Relaxed structures: V3MnIr4

In V3MnIr4, one Ir atom in 16 (site 2 of 2) was replaced by Cu or Ag. All runs used one cell of 32 atoms, in which the atoms and the lattice relaxed.

Cu substituting for Ir (site 2 of 2) in V3MnIr4 (Cmmm), 1 in 16, spin-polarized, relaxed in r2SCAN (doubtful):
{"group": "Fmm2", "cell": {"a": 7.774, "b": 15.592, "c": 14.451}, "sites": [["Cu", "4a", 0, 0, 0.8718], ["Ir", "4a", 0, 0, 0.1301], ["Ir", "4a", 0, 0, 0.37], ["Ir", "4a", 0, 0, 0.6356], ["Ir", "8c", 0, 0.2476, 0.3815], ["Ir", "8c", 0, 0.2499, 0.1184], ["Ir", "16e", 0.2454, 0.1232, 0.8742], ["Ir", "16e", 0.2499, 0.1251, 0.6244], ["Mn", "8b", 0.25, 0.25, 0.25], ["Mn", "8d", 0.2496, 0, 0.9997], ["V", "8b", 0.25, 0.25, 0.0004], ["V", "8c", 0, 0.1171, 0.5004], ["V", "8c", 0, 0.1204, 0.0002], ["V", "8c", 0, 0.1314, 0.7505], ["V", "8c", 0, 0.1318, 0.2495], ["V", "8d", 0.2469, 0, 0.2486]]}

Cu substituting for Ir (site 2 of 2) in V3MnIr4 (Cmmm), 1 in 16, spin-polarized, relaxed in PBEsol (doubtful):
{"group": "Fmm2", "cell": {"a": 7.587, "b": 15.272, "c": 14.56}, "sites": [["Cu", "4a", 0, 0, 0.6273], ["Ir", "4a", 0, 0, 0.1258], ["Ir", "4a", 0, 0, 0.3723], ["Ir", "4a", 0, 0, 0.8673], ["Ir", "8c", 0, 0.2477, 0.1216], ["Ir", "8c", 0, 0.2496, 0.3788], ["Ir", "16e", 0.2452, 0.1231, 0.6258], ["Ir", "16e", 0.2499, 0.1251, 0.8756], ["Mn", "8b", 0.25, 0.25, 0.2502], ["Mn", "8d", 0.2495, 0, 0.9998], ["V", "8b", 0.25, 0.25, 0.0001], ["V", "8c", 0, 0.1148, 0.9995], ["V", "8c", 0, 0.1166, 0.5002], ["V", "8c", 0, 0.1344, 0.2508], ["V", "8c", 0, 0.135, 0.7499], ["V", "8d", 0.2475, 0, 0.2502]]}

Ag substituting for Ir (site 2 of 2) in V3MnIr4 (Cmmm), 1 in 16, spin-polarized, relaxed in r2SCAN (doubtful):
{"group": "Fmm2", "cell": {"a": 7.806, "b": 15.676, "c": 14.479}, "sites": [["Ag", "4a", 0, 0, 0.8711], ["Ir", "4a", 0, 0, 0.1262], ["Ir", "4a", 0, 0, 0.3707], ["Ir", "4a", 0, 0, 0.6382], ["Ir", "8c", 0, 0.2489, 0.381], ["Ir", "8c", 0, 0.2498, 0.6188], ["Ir", "16e", 0.2499, 0.1254, 0.6247], ["Ir", "16e", 0.2499, 0.1251, 0.3745], ["Mn", "8b", 0.25, 0.25, 0.2499], ["Mn", "8d", 0.2442, 0, 0.5011], ["V", "8b", 0.25, 0.25, 0.4997], ["V", "8c", 0, 0.1183, 0.5011], ["V", "8c", 0, 0.1238, 0.002], ["V", "8c", 0, 0.1305, 0.2498], ["V", "8c", 0, 0.1343, 0.749], ["V", "8d", 0.2387, 0, 0.2461]]}

Ag substituting for Ir (site 2 of 2) in V3MnIr4 (Cmmm), 1 in 16, spin-polarized, relaxed in PBEsol (doubtful):
{"group": "Fmm2", "cell": {"a": 7.613, "b": 15.351, "c": 14.588}, "sites": [["Ag", "4a", 0, 0, 0.8717], ["Ir", "4a", 0, 0, 0.1232], ["Ir", "4a", 0, 0, 0.3746], ["Ir", "4a", 0, 0, 0.636], ["Ir", "8c", 0, 0.2487, 0.3775], ["Ir", "8c", 0, 0.2498, 0.1217], ["Ir", "16e", 0.2496, 0.125, 0.8743], ["Ir", "16e", 0.2497, 0.1254, 0.6248], ["Mn", "8b", 0.25, 0.25, 0.2499], ["Mn", "8d", 0.242, 0, 0.502], ["V", "8b", 0.25, 0.25, 0.4995], ["V", "8c", 0, 0.1154, 0.5012], ["V", "8c", 0, 0.1218, 0.0016], ["V", "8c", 0, 0.1342, 0.2492], ["V", "8c", 0, 0.137, 0.7491], ["V", "8d", 0.2375, 0, 0.2473]]}
